Relaxed structures: Cm ScAl3N4(010) [wurtzite (11-20)] on Cmcm CsCuO(110)

2 cells of ScAl3N4(010) on 4 of CsCuO(110), with [100] along [1-14]; the film is strained by +3.7% and −0.6% in the plane and −0.9% along its normal. The learned potential PET-MAD placed the film on the substrate, for up to three pairs of terminations. DFT then relaxed up to 6 Å on each side of the interface, with the rest of the substrate held and the rest of the film rigid, and the same atoms of each slab alone.

The interface (72 Al, 40 Cs, 40 Cu, 96 N, 40 O and 24 Sc atoms), relaxed in r2SCAN+rVV10:
312
Lattice="9.8321 5.9262 0 -9.8321 5.9262 0 0 0 57.6" pbc="T T F"
Cs -3.685 3.441 6.713
Cs 1.231 3.441 6.713
Cs -3.685 9.367 6.713
Cs 1.231 9.367 6.713
O -6.156 5.013 7.713
O -1.24 5.013 7.713
O 3.676 5.013 7.713
O -1.24 10.939 7.713
Cu -0.011 0.279 8.313
Cu -7.38 6.211 8.313
Cu -4.927 6.205 8.313
Cu -2.464 6.211 8.313
Cu -0.01 6.205 8.313
Cu 2.452 6.211 8.313
Cu 4.906 6.205 8.313
Cu 7.368 6.211 8.313
O 1.218 1.478 8.927
O -3.698 7.404 8.927
O 1.218 7.404 8.927
O 6.134 7.404 8.927
Cs -1.233 3.069 9.994
Cs 3.683 3.069 9.994
Cs -1.233 8.995 9.994
Cs 3.683 8.995 9.994
Cs -8.603 6.312 11.849
Cs -3.687 6.312 11.849
Cs 1.229 6.312 11.849
Cs 6.145 6.312 11.849
O -1.229 2.047 12.826
O -6.145 7.973 12.826
O -1.229 7.973 12.826
O 3.687 7.973 12.826
Cu -4.916 3.206 13.507
Cu -2.458 3.206 13.507
Cu 0 3.206 13.507
Cu 2.458 3.206 13.507
Cu 4.916 3.206 13.507
Cu -2.458 9.132 13.507
Cu 0 9.132 13.507
Cu 2.458 9.132 13.507
O -3.687 4.365 14.188
O 1.229 4.365 14.188
O 6.145 4.365 14.188
O 1.229 10.291 14.188
Cs -6.145 6.025 15.164
Cs -1.229 6.025 15.164
Cs 3.687 6.025 15.164
Cs 8.603 6.025 15.164
Cs -3.687 3.268 17.027
Cs 1.229 3.268 17.027
Cs -3.687 9.195 17.027
Cs 1.229 9.195 17.027
O -6.145 4.929 18.004
O -1.229 4.929 18.004
O 3.687 4.929 18.004
O -1.229 10.855 18.004
Cu 0 0.162 18.685
Cu -7.374 6.088 18.685
Cu -4.916 6.088 18.685
Cu -2.458 6.088 18.685
Cu 0 6.088 18.685
Cu 2.458 6.088 18.685
Cu 4.916 6.088 18.685
Cu 7.374 6.088 18.685
O 1.229 1.321 19.366
O -3.687 7.247 19.366
O 1.229 7.247 19.366
O 6.145 7.247 19.366
Cs -1.229 2.981 20.343
Cs 3.687 2.981 20.343
Cs -1.229 8.908 20.343
Cs 3.687 8.908 20.343
Cs -8.603 6.151 22.206
Cs -3.687 6.151 22.206
Cs 1.229 6.151 22.206
Cs 6.145 6.151 22.206
O -1.229 1.885 23.182
O -6.145 7.811 23.182
O -1.229 7.811 23.182
O 3.687 7.811 23.182
Cu -4.916 3.044 23.863
Cu -2.458 3.044 23.863
Cu 0 3.044 23.863
Cu 2.458 3.044 23.863
Cu 4.916 3.044 23.863
Cu -2.458 8.97 23.863
Cu 0 8.97 23.863
Cu 2.458 8.97 23.863
O -3.687 4.203 24.544
O 1.229 4.203 24.544
O 6.145 4.203 24.544
O 1.229 10.129 24.544
Cs -6.145 5.864 25.521
Cs -1.229 5.864 25.521
Cs 3.687 5.864 25.521
Cs 8.603 5.864 25.521
Cs -3.858 2.731 27.295
Cs -3.509 9.249 27.324
Cs 1.232 3.504 27.403
Cs 1.022 8.614 27.731
O -0.537 10.87 28.121
O -5.076 5.056 28.337
O -2.003 6.926 28.265
Cu -3.549 6 28.359
O 4.52 6.201 28.503
Cu -9.04 6.067 28.582
Cu -6.388 6.22 28.753
O 2.034 1.363 29.041
Cu -0.912 5.746 29.107
Cu 8.233 5.151 29.527
Cu 5.764 5.785 29.743
Cu 3.428 6.894 29.767
O 0.309 4.724 29.947
Cu 1.168 6.217 30.531
Cs 3.144 3.404 30.604
Cs -0.531 2.139 30.847
Cs -5.115 3.887 30.931
O 7.049 5.192 30.914
O 2.266 7.641 31.001
Cs -2.389 8.123 30.982
Sc 6.814 5.512 32.908
Sc 1.89 8.342 32.886
N -2.537 4.306 33.108
N -7.458 7.264 33.081
N -2.126 1.316 33.413
N 4.903 5.93 33.439
N -4.727 8.694 33.426
N -0.044 8.866 33.37
N 2.768 10.145 33.369
Al -8.15 5.637 33.53
N 0.214 5.747 33.496
Al -3.21 2.706 33.641
Al -0.785 4.269 33.551
Al -5.718 7.187 33.551
Al 4.195 4.332 33.741
Al -0.716 7.268 33.758
N -2.44 10.282 34.649
Sc 1.768 2.494 34.693
Sc -3.156 5.461 34.706
N 2.477 7.323 34.691
N -9.508 5.78 34.848
Al 4.301 7.004 34.818
Al -3.438 8.718 34.834
Al -0.613 9.954 34.773
Al -1.027 1.322 34.87
N -4.604 2.831 34.886
N -0.202 3.076 34.86
Al -5.977 4.276 34.85
N 2.78 4.312 34.932
Al 1.495 5.749 34.861
N -5.135 6.025 34.861
N -2.153 7.281 34.925
Sc 6.722 5.465 36.27
N -7.405 7.365 36.344
Sc 1.799 8.431 36.288
N -2.486 4.401 36.354
N -4.611 8.797 36.448
N -0.198 9.042 36.446
N -2.115 1.385 36.462
Al -3.469 2.782 36.485
Al -0.637 4.096 36.455
N -7.037 4.348 36.457
Al 3.87 4.373 36.526
Al -8.386 5.741 36.455
N 0.304 5.836 36.47
N 4.729 6.079 36.471
Al -5.561 7.054 36.452
Al -1.052 7.337 36.525
Al -1.049 1.405 38.021
Sc 1.798 2.521 37.974
N -4.623 2.877 38.022
N -0.188 3.127 38.02
Al -5.97 4.372 38.017
N 7.334 4.438 37.962
Sc -3.118 5.488 37.979
N -9.535 5.838 38.01
Al 1.428 5.797 38.032
N -5.106 6.092 38.017
Al 4.26 7.064 38.011
N 2.421 7.399 37.971
Al -3.489 8.761 38.024
Al -0.657 10.027 37.999
N 2.768 4.375 38.053
N -2.15 7.342 38.052
N -2.115 1.436 39.595
Al -3.501 2.812 39.594
Al -0.662 4.105 39.596
N -7.031 4.399 39.595
N -2.504 4.405 39.595
Al 3.871 4.401 39.595
Sc 6.726 5.518 39.594
Al -8.417 5.775 39.594
N 0.277 5.838 39.595
N 4.736 6.109 39.596
Al -5.578 7.068 39.596
N -7.42 7.368 39.595
Al -1.045 7.364 39.595
Sc 1.81 8.481 39.594
N -4.639 8.801 39.595
N -0.18 9.072 39.596
Al -1.045 1.438 41.181
Sc 1.81 2.554 41.181
N -4.639 2.875 41.181
N -0.18 3.146 41.182
Al -5.961 4.401 41.181
N 2.801 4.399 41.182
Sc -3.106 5.518 41.181
N -9.555 5.838 41.181
Al 1.415 5.775 41.181
N -5.096 6.109 41.182
Al 4.254 7.068 41.183
N -2.115 7.362 41.182
N 2.412 7.368 41.181
Al -3.501 8.738 41.181
Al -0.662 10.031 41.183
N -2.504 10.331 41.181
N -2.115 1.436 42.769
Al -3.501 2.812 42.768
Al -0.662 4.105 42.77
N -7.031 4.399 42.769
N -2.504 4.405 42.768
Al 3.871 4.401 42.768
Sc 6.726 5.518 42.768
Al -8.417 5.775 42.768
N 0.277 5.838 42.768
N 4.736 6.109 42.769
Al -5.578 7.068 42.77
N -7.42 7.368 42.768
Al -1.045 7.364 42.768
Sc 1.81 8.481 42.768
N -4.639 8.801 42.768
N -0.18 9.072 42.769
Al -1.045 1.438 44.355
Sc 1.81 2.554 44.355
N -4.639 2.875 44.355
N -0.18 3.146 44.356
Al -5.961 4.401 44.355
N 2.801 4.399 44.355
Sc -3.106 5.518 44.355
N -9.555 5.838 44.355
Al 1.415 5.775 44.355
N -5.096 6.109 44.356
Al 4.254 7.068 44.357
N -2.115 7.362 44.355
N 2.412 7.368 44.355
Al -3.501 8.738 44.355
Al -0.662 10.031 44.357
N -2.504 10.331 44.355
N -2.115 1.436 45.942
Al -3.501 2.812 45.942
Al -0.662 4.105 45.943
N -7.031 4.399 45.942
N -2.504 4.405 45.942
Al 3.871 4.401 45.942
Sc 6.726 5.518 45.942
Al -8.417 5.775 45.942
N 0.277 5.838 45.942
N 4.736 6.109 45.943
Al -5.578 7.068 45.943
N -7.42 7.368 45.942
Al -1.045 7.364 45.942
Sc 1.81 8.481 45.942
N -4.639 8.801 45.942
N -0.18 9.072 45.943
Al -1.04 1.418 47.471
N -4.625 2.866 47.506
N -0.179 3.133 47.51
Al -5.956 4.381 47.471
N 2.802 4.378 47.491
N -9.541 5.83 47.506
Al 1.431 5.769 47.484
N -5.095 6.096 47.51
Al 4.253 7.054 47.511
N -2.114 7.341 47.491
Al -3.485 8.732 47.484
Al -0.663 10.017 47.511
Sc 1.821 2.532 47.585
N 7.327 4.419 47.578
Sc -3.095 5.495 47.585
N 2.411 7.382 47.578
N -2.157 1.394 49.052
Al -3.469 2.807 49.101
Al -0.616 4.052 49.146
Al 3.864 4.311 49.106
N -7.073 4.357 49.052
Al -8.386 5.77 49.101
N 0.301 5.806 49.096
N 4.695 6.057 49.117
Al -5.532 7.015 49.146
Al -1.053 7.274 49.106
N -4.615 8.769 49.096
N -0.221 9.02 49.117
N -2.462 4.39 49.231
Sc 6.685 5.471 49.249
N -7.378 7.353 49.231
Sc 1.769 8.434 49.249
Al -0.814 1.372 50.314
Al -5.73 4.335 50.314
Al 1.667 5.692 50.404
Al 4.142 7.236 50.442
Al -3.249 8.655 50.404
Al -0.774 10.199 50.442
N 2.698 4.223 50.528
N -2.218 7.186 50.528
N 5.119 8.763 50.518
N 0.202 11.726 50.518
N -0.082 2.987 50.59
N -4.998 5.95 50.59
N 2.393 7.285 50.806
N -2.523 10.248 50.806
Sc 1.836 2.489 50.894
Sc -3.08 5.452 50.894

The strained slab of Cm ScAl3N4(010) [wurtzite (11-20)] alone (72 Al, 96 N and 24 Sc atoms), relaxed in r2SCAN+rVV10:
192
Lattice="9.8321 5.9262 0 -9.8321 5.9262 0 0 0 32" pbc="T T F"
N -2.51 4.272 7.147
Sc 6.787 5.414 7.074
N -7.426 7.235 7.147
Sc 1.871 8.377 7.074
N 4.875 5.9 7.42
N -0.042 8.863 7.42
Al -0.759 4.224 7.527
N 0.209 5.75 7.469
N 7.622 7.146 7.471
Al -5.675 7.187 7.527
N -4.707 8.713 7.468
N 2.706 10.109 7.471
Al -3.239 2.688 7.584
Al -8.155 5.651 7.584
Al 4.128 4.292 7.688
Al -0.788 7.255 7.688
Sc 1.776 2.471 8.707
Sc -3.14 5.434 8.707
N 2.472 7.305 8.729
N -2.444 10.268 8.729
Al 4.312 6.984 8.837
Al -0.604 9.947 8.837
Al -1.036 1.312 8.885
N -4.604 2.805 8.89
N -0.204 3.054 8.868
Al -5.953 4.275 8.885
N 2.766 4.312 8.935
Al 1.459 5.731 8.876
N -9.52 5.769 8.89
N -5.12 6.017 8.868
N -2.151 7.276 8.935
Al -3.457 8.694 8.876
Sc 6.73 5.464 10.342
Sc 1.814 8.428 10.342
N -2.486 4.388 10.377
N -7.402 7.351 10.377
N -2.107 1.376 10.492
Al -3.464 2.77 10.492
Al -0.642 4.066 10.465
N -7.023 4.339 10.492
Al 3.871 4.349 10.527
Al -8.38 5.733 10.492
N 0.303 5.81 10.482
N 4.732 6.059 10.479
Al -5.558 7.029 10.466
Al -1.045 7.312 10.527
N -4.613 8.773 10.481
N -0.184 9.022 10.479
Al -1.037 1.394 12.048
Sc 1.81 2.508 12
N -4.615 2.854 12.04
N -0.177 3.112 12.039
Al -5.953 4.357 12.048
Sc -3.106 5.471 12
N -9.532 5.817 12.04
Al 1.431 5.77 12.049
N -5.094 6.075 12.039
Al 4.269 7.043 12.033
N 2.428 7.373 11.997
Al -3.485 8.733 12.049
Al -0.648 10.006 12.033
N -2.489 10.337 11.997
N 2.782 4.361 12.068
N -2.134 7.324 12.069
N -2.105 1.415 13.619
Al -3.49 2.791 13.618
Al -0.652 4.083 13.62
N -7.021 4.378 13.619
N -2.494 4.384 13.619
Al 3.881 4.38 13.619
Sc 6.737 5.496 13.618
Al -8.406 5.754 13.618
N 0.288 5.817 13.619
N 4.747 6.088 13.62
Al -5.568 7.046 13.62
N -7.41 7.347 13.619
Al -1.035 7.343 13.619
Sc 1.821 8.459 13.618
N -4.628 8.78 13.619
N -0.169 9.051 13.62
Al -1.035 1.417 15.206
Sc 1.821 2.533 15.205
N -4.628 2.854 15.206
N -0.169 3.125 15.207
Al -5.951 4.38 15.206
N 2.811 4.378 15.206
Sc -3.095 5.496 15.205
N -9.544 5.817 15.206
Al 1.426 5.754 15.205
N -5.085 6.088 15.207
Al 4.264 7.046 15.207
N -2.105 7.341 15.206
N 2.422 7.347 15.206
Al -3.49 8.717 15.205
Al -0.652 10.009 15.207
N -2.494 10.31 15.206
N -2.105 1.415 16.793
Al -3.49 2.791 16.792
Al -0.652 4.083 16.794
N -7.021 4.378 16.793
N -2.494 4.384 16.792
Al 3.881 4.38 16.792
Sc 6.737 5.496 16.792
Al -8.406 5.754 16.792
N 0.288 5.817 16.792
N 4.747 6.088 16.794
Al -5.568 7.046 16.794
N -7.41 7.347 16.792
Al -1.035 7.343 16.792
Sc 1.821 8.459 16.792
N -4.628 8.78 16.792
N -0.169 9.051 16.794
Al -1.035 1.417 18.379
Sc 1.821 2.533 18.379
N -4.628 2.854 18.379
N -0.169 3.125 18.38
Al -5.951 4.38 18.379
N 2.811 4.378 18.38
Sc -3.095 5.496 18.379
N -9.544 5.817 18.379
Al 1.426 5.754 18.379
N -5.085 6.088 18.38
Al 4.264 7.046 18.381
N -2.105 7.341 18.38
N 2.422 7.347 18.379
Al -3.49 8.717 18.379
Al -0.652 10.009 18.381
N -2.494 10.31 18.379
N -2.105 1.415 19.966
Al -3.49 2.791 19.966
Al -0.652 4.083 19.968
N -7.021 4.378 19.966
N -2.494 4.384 19.966
Al 3.881 4.38 19.966
Sc 6.737 5.496 19.966
Al -8.406 5.754 19.966
N 0.288 5.817 19.966
N 4.747 6.088 19.967
Al -5.568 7.046 19.968
N -7.41 7.347 19.966
Al -1.035 7.343 19.966
Sc 1.821 8.459 19.966
N -4.628 8.78 19.966
N -0.169 9.051 19.967
Al -1.03 1.397 21.495
N -4.615 2.845 21.53
N -0.168 3.111 21.534
Al -5.946 4.36 21.495
N 2.812 4.357 21.515
Al 1.441 5.748 21.508
N -9.531 5.808 21.53
N -5.084 6.074 21.534
Al 4.263 7.033 21.535
N -2.104 7.32 21.515
Al -3.475 8.711 21.508
Al -0.653 9.996 21.535
Sc 1.831 2.511 21.61
Sc -3.085 5.474 21.61
N 2.422 7.361 21.602
N -2.494 10.324 21.602
N -2.146 1.372 23.076
Al -3.459 2.786 23.126
N -7.062 4.335 23.076
Al 3.874 4.29 23.13
Al -8.375 5.749 23.126
N 0.311 5.785 23.12
N 4.705 6.036 23.141
Al -1.042 7.253 23.13
N -4.605 8.748 23.12
N -0.211 8.999 23.141
Al -0.606 4.031 23.17
Al -5.522 6.994 23.17
N -2.452 4.369 23.255
Sc 6.696 5.449 23.273
N -7.368 7.332 23.255
Sc 1.78 8.413 23.273
Al -0.803 1.35 24.338
Al -5.719 4.314 24.338
Al 1.677 5.671 24.428
Al -3.239 8.634 24.428
Al 4.152 7.215 24.466
N 5.129 8.742 24.542
Al -0.764 10.178 24.466
N 0.213 11.705 24.542
N -0.072 2.965 24.615
N 2.708 4.202 24.552
N -4.988 5.928 24.615
N -2.208 7.165 24.552
N 2.403 7.263 24.831
N -2.513 10.226 24.831
Sc 1.846 2.468 24.918
Sc -3.07 5.431 24.918
